Relaxed structures from a DFT study of these cases:
- an O vacancy with added H near the interface of amorphous HfO2 on amorphous In3GaZn2O8
- an O vacancy near the interface of amorphous HfO2 on amorphous In3GaZn2O8

They can include metastable forms and reference structures, such as a clean host or a free molecule. Learned potentials proposed many of the starting structures, and made any amorphous part.

A periodic cell (Ga10HHf40In30O159Zn20, charge +3), relaxed in r2SCAN:
260
Lattice="11 0 0 0 11 0 0 0 26.6804" pbc="T T T"
In 1.728 9.258 0.301
O 4.358 5.734 0.352
O 5.098 10.977 0.515
O 3.475 8.252 0.746
Ga 0.827 4.08 0.751
O 10.503 5.389 0.912
In 9.619 1.825 0.956
Zn 5.075 1.851 1.073
O 0.406 7.775 1.137
O 6.991 5.277 1.431
Zn 6.901 7.373 1.448
O 7.435 9.654 1.5
O 8.85 7.33 1.591
In 9.626 9.378 1.814
O 0.562 2.61 1.908
O 0.709 10.193 1.945
In 1.858 0.948 2.034
O 1.931 5.026 2.017
In 4.858 9.486 1.979
In 3.657 6.484 2.131
Zn 7.229 0.389 2.331
In 8.873 5.25 2.329
O 3.558 2.156 2.393
Ga 0.733 6.447 2.418
O 9.245 0.397 2.485
O 6.385 2.233 2.542
Zn 5.913 4.092 2.464
O 9.121 3.186 2.752
O 5.386 7.588 2.785
O 3.136 10.402 2.961
Zn 3.013 3.772 3.314
O 2.12 7.31 3.324
O 4.585 4.992 3.491
O 5.792 10.667 3.569
O 10.515 5.871 3.673
Zn 4.297 0.884 3.775
In 1.576 9.223 3.76
O 10.288 9.06 3.917
Zn 7.755 2.405 3.953
In 10.97 3.413 3.952
O 0.692 1.284 4.225
O 7.892 5.603 4.231
In 9.974 0.108 4.511
In 5.774 6.544 4.664
In 9.25 7.347 4.679
O 8.025 0.646 4.931
O 1.85 3.822 4.855
O 7.288 8.045 4.932
In 6.65 9.9 5.336
O 3.525 1.371 5.425
O 9.781 3.64 5.636
O 7.05 3.054 5.658
Ga 8.072 4.619 5.833
O 3.871 6.854 5.766
O 1.891 9.163 5.832
In 1.558 1.365 6.162
In 2.62 5.212 6.216
O 6.301 5.438 6.346
O 4.758 9.682 6.388
O 10.741 0.058 6.508
O 9.898 7.93 6.567
Ga 3.407 8.408 6.604
Ga 4.249 0.415 6.816
Zn 5.475 3.543 6.821
In 7.639 1.397 6.915
Zn 0.315 9.174 6.95
O 7.5 10.328 7.211
O 5.578 1.525 7.391
O 8.781 5.304 7.449
O 0.991 5.545 7.423
O 3.793 4.131 7.503
In 10.549 3.996 7.636
O 2.725 0.41 7.833
O 0.834 2.311 7.913
Ga 9.116 7.054 7.933
O 9.086 2.278 8.067
Zn 6.451 6.007 8.134
O 2.971 8.093 8.438
In 10.353 0.552 8.532
O 6.351 4.01 8.765
O 7.528 7.554 8.769
O 0.531 9.709 8.88
Zn 1.36 6.659 8.952
In 7.027 9.659 9.083
Zn 2.148 2.057 9.309
O 10.353 6.958 9.302
Zn 5.41 1.278 9.37
In 2.648 9.983 9.406
In 4.372 4.423 9.531
O 4.921 10.355 9.627
O 7.275 1.112 9.701
In 8.025 3.266 9.677
O 5.334 6.387 9.735
O 10.018 4.212 9.816
O 9.076 9.946 9.752
O 4.013 2.419 9.891
O 2.687 5.635 10.123
Ga 10.515 8.716 10.254
O 10.402 1.145 10.505
In 3.726 7.401 10.535
O 2.283 0.52 10.727
O 1.246 7.809 10.748
Ga 9.731 5.835 10.819
In 6.94 7.07 11.049
O 1.649 3.038 11.083
O 7.904 5.224 11.118
In 8.51 0.461 11.226
O 6.641 9.135 11.193
O 9.148 7.572 11.372
In 10.62 2.979 11.537
O 3.461 9.14 11.597
Ga 5.098 10.143 11.589
Zn 0.737 0.302 11.794
O 8.482 2.62 11.759
In 3.542 1.966 11.918
O 4.116 4.093 12.042
In 2.08 4.865 11.979
O 10.809 9.604 12.123
O 5.455 0.938 12.25
O 10.742 5.113 12.308
O 5.15 6.838 12.435
Zn 7.646 4.027 12.634
In 1.396 8.304 12.752
O 10.849 1.482 13.118
In 9.045 8.716 13.081
O 8.194 10.695 13.129
Ga 4.888 5.206 13.252
O 2.142 6.442 13.449
O 2.634 0.983 13.541
O 5.167 9.926 13.659
O 1.608 3.811 13.798
O 6.411 4.372 13.911
O 7.511 7.666 13.897
Zn 5.66 8.073 13.896
O 10.609 7.505 14.082
Hf 6.31 0.53 14.22
Zn 3.356 10.347 14.324
Zn 9.697 0.548 14.387
Hf 0.177 5.19 14.398
Hf 1.232 1.999 14.633
O 2.134 8.808 14.685
O 4.172 5.336 14.98
H 10.706 7.802 15.002
O 5.152 1.994 15.121
O 10.608 3.248 15.168
O 8.076 0.832 15.327
O 9.325 5.403 15.27
O 0.355 0.115 15.446
Hf 3.001 7.008 15.387
Zn 7.887 6.67 15.453
O 4.769 8.029 15.646
Hf 5.657 3.997 15.856
O 1.28 5.975 15.968
O 5.906 10.814 16.154
O 2.368 2.337 16.266
O 3.078 10.73 16.26
O 7.352 2.973 16.493
O 6.593 5.617 16.507
Hf 9.205 3.818 16.565
Hf 1.309 9.835 16.68
Hf 4.277 1.219 16.884
O 7.618 8.007 16.968
Hf 5.759 8.969 17.166
Hf 7.724 0.976 17.291
O 2.467 7.885 17.302
O 10.731 8.253 17.266
O 4.457 3.481 17.38
O 0.139 4.215 17.621
O 9.416 10.767 17.654
Hf 2.046 3.369 17.931
Hf 0.829 6.582 17.912
O 9.284 2.209 18.091
O 8.725 4.963 18.094
O 5.899 1.336 18.294
Hf 8.986 8.859 18.314
Hf 7.017 6.118 18.42
O 5.311 7.477 18.476
O 4.471 9.975 18.488
O 7.183 10.07 18.493
O 1.249 10.732 18.452
O 3.33 1.871 18.691
O 2.231 5.223 18.807
O 0.882 2.207 19.123
Hf 10.464 0.629 19.22
O 5.983 4.817 19.346
Hf 5.198 3.028 19.489
Hf 10.104 3.791 19.461
O 8.326 7.307 19.519
Hf 3.641 8.23 19.463
O 10.703 5.945 19.571
O 1.499 7.733 19.71
O 10.053 9.524 19.924
Hf 5.891 10.761 20.04
Hf 2.47 0.733 20.15
O 6.813 2.441 20.485
O 9.786 2.025 20.641
O 8.646 4.582 20.63
O 4.492 1.081 20.746
O 3.617 6.651 20.74
O 2.668 9.759 20.742
Hf 1.544 5.803 20.761
O 5.042 9.1 20.902
O 0.576 0.238 21.007
O 0.458 4.037 21.069
O 4.251 3.731 21.158
Hf 9.281 6.398 21.175
Hf 0.664 9.123 21.225
O 7.325 10.662 21.373
O 2.253 1.964 21.76
O 0.115 7.023 21.901
Hf 7.516 3.494 21.974
Hf 0.242 2.154 22.129
O 8.016 7.64 22.121
Hf 4.416 5.522 22.283
O 6.423 5.205 22.39
O 2.263 5.651 22.616
Hf 3.891 9.151 22.643
Hf 4.137 2.177 22.686
Hf 8.176 9.555 22.7
O 1.952 8.597 22.834
O 10.2 9.429 22.782
O 8.875 5.366 23.042
O 4.174 0.054 23.127
O 6.204 2.374 23.216
O 8.947 2.614 23.228
O 4.818 7.393 23.29
O 0.57 0.693 23.73
O 4.05 4.065 23.656
O 0.454 3.273 23.825
Hf 7.263 6.596 23.827
Hf 1.359 6.91 23.899
O 7.257 8.659 24.296
O 8.617 10.938 24.256
Hf 9.738 4.225 24.546
O 3.21 1.85 24.579
Hf 7.524 1.708 24.666
Hf 10.498 10.256 24.719
O 6.128 0.21 24.918
O 10.933 5.923 24.918
O 3.754 9.204 24.867
O 5.756 5.802 25.008
O 2.807 6.327 25.1
Hf 4.123 0.129 25.283
Hf 1.174 1.899 25.286
O 0.586 8.518 25.26
O 8.03 3.527 25.43
O 8.419 6.248 25.481
Hf 3.859 4.313 25.632
Hf 4.5 7.389 25.628
Hf 7.264 9.914 26.115
O 10.853 0.556 26.219
O 10.583 3.119 26.192
O 9.277 9.153 26.226
O 2.158 3.517 26.292
Zn 6.756 4.67 26.308
O 5.297 3.135 26.356
Hf 10.022 7.12 26.375
O 2.391 0.31 26.528
O 7.926 0.982 26.631
O 6.046 8.291 26.598

A periodic cell (Ga10HHf40In30O159Zn20, charge +3), relaxed in r2SCAN:
260
Lattice="11 0 0 0 11 0 0 0 26.6804" pbc="T T T"
In 1.735 9.247 0.307
O 4.371 5.715 0.36
O 5.097 10.966 0.517
O 3.483 8.239 0.747
Ga 0.838 4.069 0.75
O 10.508 5.374 0.911
In 9.625 1.819 0.958
Zn 5.075 1.84 1.081
O 0.415 7.763 1.137
O 6.995 5.27 1.435
Zn 6.908 7.366 1.455
O 7.441 9.644 1.501
O 8.859 7.324 1.587
In 9.633 9.374 1.814
O 0.566 2.602 1.906
O 0.713 10.185 1.942
O 1.938 5.019 2.013
In 4.858 9.482 1.986
In 1.856 0.942 2.053
In 3.661 6.474 2.135
Zn 7.236 0.384 2.334
In 8.878 5.248 2.332
O 3.56 2.149 2.396
Ga 0.74 6.439 2.42
O 9.252 0.392 2.483
O 6.396 2.234 2.528
Zn 5.917 4.092 2.477
O 9.127 3.184 2.746
O 5.389 7.584 2.781
O 3.136 10.392 2.967
Zn 3.019 3.763 3.323
O 2.125 7.303 3.328
O 4.586 4.991 3.498
O 5.793 10.669 3.562
O 10.518 5.875 3.672
Zn 4.293 0.875 3.785
In 1.574 9.215 3.767
Zn 7.759 2.413 3.946
O 10.29 9.065 3.911
In 10.969 3.414 3.952
O 0.699 1.288 4.222
O 7.892 5.62 4.224
In 9.976 0.114 4.515
In 5.773 6.562 4.666
In 9.25 7.356 4.676
O 8.025 0.661 4.92
O 1.845 3.836 4.851
O 7.288 8.062 4.924
In 6.647 9.914 5.336
O 3.526 1.386 5.425
O 7.046 3.078 5.637
O 9.782 3.663 5.631
Ga 8.073 4.639 5.828
O 3.87 6.883 5.76
O 1.886 9.172 5.833
In 1.559 1.39 6.169
In 2.6 5.253 6.195
O 6.3 5.459 6.342
O 4.755 9.706 6.388
O 10.741 0.09 6.506
O 9.892 7.976 6.552
Ga 3.405 8.43 6.614
Ga 4.247 0.437 6.829
Zn 5.468 3.571 6.8
In 7.628 1.427 6.902
Zn 0.316 9.206 6.96
O 7.492 10.361 7.2
O 5.569 1.565 7.384
O 8.787 5.349 7.428
O 0.992 5.582 7.428
O 3.778 4.158 7.465
In 10.548 4.032 7.634
O 2.715 0.43 7.829
O 0.836 2.349 7.915
Ga 9.105 7.103 7.915
O 9.075 2.318 8.042
Zn 6.439 6.041 8.131
O 2.958 8.112 8.44
In 10.334 0.591 8.526
O 7.512 7.591 8.745
O 6.334 4.051 8.752
O 0.524 9.753 8.878
Zn 1.361 6.7 8.961
In 7.012 9.705 9.072
Zn 2.126 2.086 9.328
O 10.353 7.027 9.28
Zn 5.4 1.348 9.369
In 2.639 10.004 9.411
In 4.336 4.478 9.477
O 4.911 10.422 9.589
O 7.265 1.175 9.704
In 8.019 3.306 9.656
O 5.299 6.426 9.729
O 9.06 10.014 9.715
O 10 4.258 9.794
O 3.994 2.487 9.899
O 2.661 5.64 10.158
Ga 10.499 8.781 10.252
O 10.389 1.228 10.484
In 3.686 7.413 10.587
O 2.282 0.561 10.712
Ga 9.716 5.916 10.765
O 1.263 7.861 10.76
In 6.93 7.113 11.024
O 7.897 5.279 11.082
O 6.593 9.149 11.146
In 8.52 0.515 11.224
O 1.623 3.046 11.155
O 9.115 7.654 11.346
Ga 5.087 10.181 11.543
In 10.584 3.05 11.558
O 3.457 9.198 11.58
Zn 0.726 0.386 11.78
O 8.467 2.679 11.754
In 3.544 1.974 11.92
In 2.037 4.869 12.026
O 10.789 9.689 12.047
O 5.428 0.939 12.241
O 4.032 4.087 12.158
O 10.75 5.244 12.212
O 5.127 6.852 12.434
Zn 7.641 4.099 12.603
In 1.348 8.401 12.772
O 10.822 1.513 13.105
In 9.081 8.783 13.107
O 8.089 10.711 13.065
Ga 4.874 5.232 13.268
O 2.149 6.498 13.439
O 2.598 1.034 13.544
O 5.168 9.909 13.658
O 1.235 3.954 13.932
O 6.429 4.439 13.898
O 7.546 7.659 13.884
Zn 5.695 8.078 13.875
O 10.641 7.663 14.051
Hf 6.348 0.454 14.197
Hf 0.127 5.704 14.263
Zn 3.361 10.413 14.254
Zn 9.762 0.713 14.595
Hf 1.178 2.077 14.63
O 2.25 8.816 14.668
O 4.17 5.31 15.008
O 5.205 1.984 15.088
O 9.383 5.276 15.165
O 8.063 0.555 15.381
Zn 7.875 6.595 15.39
Hf 3.034 7.015 15.385
O 0.462 10.976 15.385
O 10.38 2.473 15.527
O 4.824 7.98 15.642
Hf 5.688 3.952 15.813
O 1.264 6.059 15.96
O 2.421 2.354 16.218
H 10.408 7.977 16.233
O 3.161 10.747 16.236
O 5.874 10.792 16.179
O 7.405 2.886 16.412
Hf 9.244 3.743 16.528
O 6.674 5.539 16.489
Hf 1.459 9.849 16.621
Hf 4.35 1.23 16.857
O 7.641 7.954 16.964
O 10.643 8.162 17.165
Hf 5.764 8.928 17.157
Hf 7.747 0.943 17.304
O 2.494 7.865 17.311
O 4.533 3.439 17.373
O 0.18 4.219 17.575
O 9.418 10.722 17.685
Hf 2.062 3.309 17.9
Hf 0.917 6.45 17.948
O 8.737 4.872 18.117
O 9.248 2.178 18.171
O 5.925 1.297 18.313
Hf 7.051 6.048 18.408
Hf 8.882 8.855 18.387
O 1.274 10.698 18.434
O 5.33 7.423 18.465
O 4.483 9.914 18.509
O 7.172 10.014 18.513
O 3.347 1.84 18.676
O 2.277 5.171 18.792
O 0.88 2.174 19.08
Hf 10.491 0.598 19.207
O 6.001 4.78 19.357
Hf 5.214 2.993 19.498
Hf 10.101 3.744 19.451
O 8.317 7.248 19.537
Hf 3.668 8.174 19.464
O 10.719 5.898 19.569
O 1.518 7.672 19.696
O 10.095 9.431 19.902
Hf 2.487 0.678 20.125
Hf 5.881 10.719 20.055
O 6.818 2.407 20.507
O 4.499 1.044 20.742
O 9.825 1.98 20.659
O 8.68 4.531 20.66
O 3.625 6.593 20.746
O 2.686 9.71 20.737
Hf 1.558 5.752 20.796
O 5.06 9.051 20.919
O 0.596 0.186 20.989
O 0.496 3.991 21.056
O 4.262 3.699 21.166
Hf 9.297 6.354 21.192
Hf 0.687 9.078 21.222
O 7.359 10.611 21.34
O 2.269 1.916 21.736
O 0.136 6.977 21.903
Hf 7.519 3.464 21.99
Hf 0.273 2.114 22.128
O 8.041 7.612 22.127
Hf 4.432 5.489 22.299
O 6.437 5.183 22.396
O 2.274 5.619 22.641
Hf 4.142 2.144 22.688
Hf 3.9 9.12 22.653
Hf 8.191 9.529 22.702
O 1.964 8.561 22.836
O 10.216 9.401 22.775
O 4.192 0.023 23.126
O 8.888 5.347 23.055
O 6.204 2.344 23.226
O 8.942 2.59 23.244
O 4.824 7.364 23.299
O 0.59 0.663 23.729
O 4.058 4.033 23.665
O 0.46 3.243 23.821
Hf 7.273 6.577 23.836
Hf 1.369 6.887 23.92
O 8.626 10.917 24.25
O 7.263 8.638 24.293
O 3.212 1.817 24.571
Hf 9.748 4.195 24.552
Hf 7.529 1.688 24.678
Hf 10.507 10.235 24.718
O 6.137 0.183 24.922
O 10.938 5.899 24.924
O 3.76 9.18 24.87
O 5.762 5.777 25.011
O 2.814 6.305 25.116
Hf 4.13 0.106 25.287
Hf 1.184 1.874 25.291
O 0.596 8.499 25.26
O 8.04 3.509 25.443
O 8.422 6.237 25.489
Hf 3.872 4.295 25.64
Hf 4.511 7.369 25.639
Hf 7.275 9.894 26.117
O 10.855 0.537 26.213
O 10.596 3.101 26.191
O 9.286 9.137 26.223
O 5.306 3.109 26.349
O 2.169 3.495 26.292
Zn 6.765 4.65 26.318
Hf 10.028 7.104 26.381
O 2.395 0.295 26.526
O 7.938 0.961 26.631
O 6.058 8.273 26.595

A periodic cell (Ga10HHf40In30O159Zn20, charge +3), relaxed in r2SCAN:
260
Lattice="11 0 0 0 11 0 0 0 26.6804" pbc="T T T"
In 1.738 9.248 0.302
O 4.372 5.72 0.354
O 5.097 10.974 0.524
O 3.485 8.242 0.749
Ga 0.839 4.072 0.754
O 10.513 5.381 0.917
In 9.627 1.82 0.959
Zn 5.07 1.849 1.075
O 0.419 7.767 1.142
O 6.995 5.277 1.437
Zn 6.913 7.374 1.449
O 7.443 9.639 1.497
O 8.863 7.326 1.599
In 9.633 9.377 1.814
O 0.568 2.606 1.914
O 0.715 10.187 1.945
In 1.861 0.942 2.041
O 1.94 5.019 2.02
In 4.861 9.482 1.982
In 3.663 6.477 2.129
Zn 7.23 0.39 2.298
In 8.879 5.246 2.328
O 3.559 2.152 2.395
Ga 0.742 6.44 2.422
O 9.247 0.394 2.489
O 6.387 2.233 2.537
Zn 5.917 4.093 2.468
O 9.123 3.182 2.753
O 5.392 7.584 2.783
O 3.14 10.396 2.969
Zn 3.016 3.765 3.319
O 2.128 7.301 3.332
O 4.587 4.989 3.497
O 5.804 10.669 3.56
O 10.522 5.867 3.676
Zn 4.305 0.88 3.774
In 1.578 9.216 3.761
Zn 7.755 2.392 3.947
In 10.966 3.414 3.95
O 10.294 9.064 3.916
O 0.694 1.29 4.228
O 7.897 5.613 4.227
In 9.979 0.112 4.516
In 5.779 6.553 4.658
In 9.252 7.351 4.668
O 8.03 0.651 4.941
O 1.846 3.819 4.859
O 7.292 8.051 4.938
In 6.656 9.909 5.333
O 3.533 1.389 5.416
O 7.052 3.061 5.646
O 9.787 3.661 5.638
Ga 8.075 4.626 5.827
O 3.877 6.868 5.764
O 1.887 9.161 5.832
In 1.565 1.408 6.162
In 2.606 5.24 6.191
O 6.299 5.442 6.335
O 4.757 9.7 6.379
O 10.748 0.084 6.511
O 9.893 7.958 6.552
Ga 3.412 8.423 6.597
Ga 4.248 0.431 6.811
Zn 5.468 3.552 6.782
In 7.626 1.411 6.922
Zn 0.312 9.197 6.948
O 7.487 10.343 7.215
O 5.565 1.547 7.397
O 8.774 5.331 7.443
O 0.992 5.57 7.419
O 3.778 4.13 7.455
In 10.548 4.021 7.637
O 2.721 0.432 7.821
O 0.84 2.341 7.923
Ga 9.097 7.091 7.912
O 9.081 2.305 8.053
Zn 6.456 6.019 8.121
O 2.975 8.11 8.433
In 10.348 0.581 8.528
O 6.34 4.027 8.744
O 7.51 7.579 8.756
O 0.523 9.732 8.88
Zn 1.345 6.675 8.952
In 7.016 9.689 9.09
Zn 2.124 2.075 9.341
O 10.336 7.006 9.281
Zn 5.384 1.312 9.381
In 2.64 10.008 9.387
In 4.35 4.439 9.463
O 4.899 10.384 9.625
O 7.255 1.16 9.693
In 8.027 3.305 9.655
O 5.322 6.387 9.722
O 10.019 4.24 9.808
O 9.063 9.992 9.75
O 3.989 2.462 9.922
O 2.68 5.617 10.119
Ga 10.504 8.752 10.253
O 10.393 1.206 10.489
In 3.709 7.403 10.498
O 2.272 0.534 10.721
O 1.254 7.802 10.729
Ga 9.725 5.892 10.773
In 6.927 7.087 11.035
O 7.906 5.261 11.084
In 8.506 0.531 11.216
O 1.621 3.03 11.162
O 6.597 9.129 11.175
O 9.129 7.626 11.366
In 10.588 3.022 11.579
O 3.436 9.136 11.582
Ga 5.072 10.15 11.584
O 8.468 2.678 11.748
Zn 0.715 0.351 11.793
In 3.525 1.953 11.952
In 2.041 4.872 11.981
O 10.831 9.62 12.076
O 5.41 0.923 12.249
O 4.01 4.071 12.175
O 10.766 5.24 12.231
O 5.137 6.832 12.438
Zn 7.639 4.09 12.613
In 1.489 8.408 12.7
O 10.803 1.475 13.107
In 9.024 8.824 13.054
O 8.098 10.751 13.072
Ga 4.867 5.217 13.277
O 2.082 6.46 13.44
O 2.576 0.963 13.554
O 5.141 9.886 13.646
O 6.41 4.4 13.896
O 7.562 7.663 13.898
Zn 5.703 8.055 13.894
O 1.227 3.848 13.95
O 10.583 7.673 14.13
Hf 6.298 0.455 14.234
Hf 0.217 5.528 14.297
Zn 3.358 10.377 14.363
Zn 9.684 0.705 14.577
Hf 1.152 1.936 14.694
O 2.22 8.776 14.66
O 4.165 5.32 15.012
H 10.678 8.017 15.034
O 5.165 1.977 15.094
O 9.412 5.244 15.143
O 8.012 0.488 15.416
Zn 7.938 6.605 15.411
Hf 3.05 7.029 15.425
O 0.413 10.945 15.395
O 10.329 2.438 15.513
O 4.835 7.986 15.654
Hf 5.686 3.946 15.832
O 1.279 6.052 15.967
O 2.398 2.356 16.231
O 5.775 10.767 16.153
O 3.061 10.733 16.294
O 7.391 2.863 16.404
Hf 9.226 3.733 16.533
O 6.7 5.531 16.474
Hf 1.329 9.806 16.721
Hf 4.295 1.209 16.872
O 7.66 7.946 16.968
Hf 5.801 8.935 17.18
Hf 7.751 0.935 17.34
O 2.521 7.873 17.325
O 10.754 8.225 17.285
O 4.519 3.441 17.375
O 0.148 4.184 17.552
O 9.463 10.741 17.69
Hf 2.035 3.338 17.916
Hf 0.857 6.565 17.933
O 8.739 4.879 18.11
O 9.217 2.182 18.199
O 5.909 1.297 18.305
Hf 9.014 8.829 18.32
Hf 7.068 6.068 18.402
O 5.339 7.427 18.466
O 4.503 9.92 18.514
O 7.207 10.041 18.477
O 1.256 10.719 18.486
O 3.326 1.852 18.685
O 2.242 5.182 18.796
O 0.858 2.198 19.11
Hf 10.465 0.612 19.26
O 6.01 4.784 19.333
Hf 5.211 3.004 19.489
Hf 10.102 3.761 19.451
O 8.351 7.264 19.514
Hf 3.679 8.188 19.47
O 10.722 5.91 19.563
O 1.528 7.699 19.712
O 10.064 9.478 19.949
Hf 5.897 10.731 20.042
Hf 2.485 0.7 20.148
O 6.819 2.411 20.496
O 4.504 1.048 20.744
O 9.805 2.009 20.69
O 8.672 4.554 20.652
O 3.641 6.601 20.736
O 2.691 9.729 20.749
Hf 1.564 5.765 20.768
O 5.067 9.065 20.92
O 0.597 0.212 21.024
O 0.481 4.016 21.071
O 4.274 3.708 21.163
Hf 9.301 6.374 21.18
Hf 0.686 9.096 21.231
O 7.357 10.633 21.35
O 2.275 1.945 21.752
O 0.137 6.997 21.898
Hf 7.53 3.465 21.977
Hf 0.273 2.144 22.14
O 8.035 7.621 22.118
Hf 4.438 5.499 22.291
O 6.444 5.184 22.393
O 2.281 5.631 22.623
Hf 3.905 9.135 22.65
Hf 4.152 2.156 22.689
Hf 8.199 9.537 22.694
O 1.968 8.575 22.842
O 10.221 9.407 22.792
O 4.191 0.037 23.132
O 8.896 5.359 23.055
O 6.214 2.353 23.226
O 8.947 2.604 23.256
O 4.827 7.374 23.297
O 0.59 0.678 23.741
O 4.062 4.043 23.66
O 0.464 3.261 23.837
Hf 7.282 6.58 23.828
Hf 1.372 6.889 23.903
O 7.276 8.643 24.29
O 8.626 10.923 24.258
O 3.22 1.833 24.581
Hf 9.744 4.211 24.559
Hf 7.532 1.698 24.68
Hf 10.509 10.244 24.723
O 6.139 0.191 24.926
O 10.946 5.909 24.927
O 3.764 9.19 24.873
O 5.769 5.786 25.006
O 2.818 6.309 25.106
Hf 4.133 0.115 25.289
Hf 1.186 1.884 25.297
O 0.599 8.505 25.264
O 8.045 3.511 25.46
O 8.431 6.236 25.49
Hf 3.87 4.299 25.634
Hf 4.513 7.374 25.628
Hf 7.28 9.894 26.108
O 10.858 0.546 26.226
O 10.598 3.108 26.2
O 9.291 9.14 26.228
O 2.174 3.502 26.301
Zn 6.765 4.662 26.315
O 5.31 3.121 26.352
Hf 10.037 7.11 26.379
O 2.398 0.3 26.531
O 7.934 0.963 26.643
O 6.058 8.278 26.591
